Relaxed crystal structures

CrSi2 (I4/mmm), relaxed in LDA:
{"group": "I4/mmm", "cell": {"a": 3.031, "c": 7.425}, "sites": [["Cr", "2a", 0, 0, 0], ["Si", "4e", 0, 0, 0.3373]]}
